Relaxed structures from a DFT study of one impact of a neutral 5 eV Cl atom on fluorinated monoclinic HfO2(-111), with 18.3 F per nm²; incident along the normal, on a line that passes 1.14 Å from F 1.0 Å above the top and 1.30 Å from Hf 0.5 Å below the top

They can include metastable forms, forms that only their symmetry keeps from distorting, and reference structures, such as a clean host or a free molecule. Many lattices were held, and may come from another functional. Learned potentials proposed many of the starting structures, and made any amorphous part.

A slab after an impact (48 F, 36 Hf and 48 O atoms), relaxed in r2SCAN with the first 45 atoms held:
132
Lattice="11.8704 0 0 -4.9449 11.0328 0 0 0 24.8" pbc="T T F"
F 9.338 1.95 2.002
F 3.736 5.632 2
F -1.868 9.308 2
F 6.496 1.331 2.55
F 0.893 5.012 2.549
F 7.156 8.689 2.55
F 2.478 2.905 2.79
F 8.741 6.584 2.793
F 3.136 10.257 2.793
F -0.059 2.375 2.91
F 6.208 6.051 2.912
F 0.603 9.726 2.913
F 7.902 3.656 3.112
F 2.297 7.333 3.113
F -3.308 11.009 3.113
F 10.588 0.273 3.436
F 4.982 3.952 3.436
F -0.624 7.63 3.437
O 4.238 0.622 3.831
Hf 9.644 2.478 3.787
O -1.368 4.301 3.831
Hf 4.039 6.155 3.787
O 4.898 7.978 3.832
Hf -1.566 9.832 3.787
Hf 6.326 0.195 4.047
Hf 0.721 3.875 4.045
Hf 6.986 7.552 4.046
Hf 3.796 2.488 4.232
Hf -1.809 6.166 4.234
Hf 4.457 9.844 4.234
F 8.348 0.873 4.5
F 2.743 4.551 4.499
F -2.862 8.229 4.502
Hf 0.484 0.349 4.714
Hf 6.749 4.027 4.713
Hf 1.144 7.705 4.713
F 1.806 2.053 4.871
O 5.873 2.157 4.941
F 8.072 5.729 4.874
O 0.267 5.835 4.941
F 2.467 9.407 4.875
O 6.533 9.512 4.942
O -0.677 2.062 5.205
O 5.588 5.74 5.205
O -0.017 9.419 5.206
O 8.495 3.222 5.453
O 2.896 6.907 5.456
O -2.715 10.584 5.462
O 3.81 2.912 6.173
O -1.799 6.588 6.177
O 4.47 10.254 6.178
O 6.598 0.197 6.49
O 0.99 3.889 6.484
O 7.265 7.552 6.492
O 0.209 0.249 6.825
O 6.477 3.925 6.822
O 0.872 7.611 6.822
Hf 5.485 1.978 7.109
Hf -0.114 5.659 7.099
Hf 6.174 9.327 7.095
O 4.205 0.419 7.284
Hf -0.297 2.319 7.301
O -1.405 4.098 7.271
Hf 5.976 5.986 7.31
O 4.877 7.778 7.291
Hf 0.367 9.668 7.324
O 9.622 1.672 7.532
Hf 8.532 3.466 7.502
O 4.024 5.365 7.527
Hf 2.927 7.16 7.508
O -1.579 9.033 7.528
Hf -2.679 10.824 7.525
Hf 8.343 0.102 7.72
Hf 2.753 3.804 7.72
Hf -2.859 7.468 7.742
O 1.751 1.863 7.985
O 8.026 5.51 8.012
O 2.42 9.197 8.028
O 1.635 5.595 8.348
O 7.236 1.89 8.357
O -3.958 9.258 8.355
O 5.106 10.223 8.643
O 4.425 2.863 8.657
O -1.183 6.526 8.653
O -0.274 2.598 9.356
O 5.993 6.197 9.371
O 0.423 9.961 9.383
O 2.619 0.071 9.623
O 8.888 3.661 9.606
O 3.291 7.372 9.609
O 2.358 3.647 9.87
O 8.602 7.272 9.885
O 3.048 10.956 9.884
F 0.158 0.086 9.982
F 0.761 7.425 10.002
Hf 1.47 1.791 10.079
F 6.386 3.696 10.052
Hf 7.73 5.393 10.126
Hf 2.123 9.094 10.163
F 6.165 8.579 10.319
F 5.487 1.312 10.447
F -0.107 4.97 10.427
Hf 7.603 1.926 10.628
Hf 1.962 5.66 10.647
Hf -1.23 6.99 10.629
Hf 5.104 10.655 10.584
Hf 4.385 3.321 10.659
Hf -3.675 9.291 10.741
O -1.609 8.896 10.886
O 9.646 1.506 10.986
O 3.979 5.232 10.979
Hf -1.405 3.35 11.094
Hf 4.871 7.018 11.059
Hf -0.767 10.717 11.102
F 3.189 1.821 11.409
F -2.375 5.451 11.398
F 3.948 9.171 11.403
F 0.371 2.257 11.708
F 6.615 5.896 11.723
F 0.996 9.594 11.747
F 8.181 3.483 11.836
F 2.503 7.262 11.819
F -2.915 10.746 11.94
F 6.395 10.215 12.031
F 7.309 0.951 12.224
F 1.703 4.662 12.234
F -0.155 6.747 12.211
F 5.396 3.119 12.275
F 8.062 8.16 12.254
F 4.409 0.094 12.927
F -1.266 3.686 12.941
F 4.995 7.383 12.903
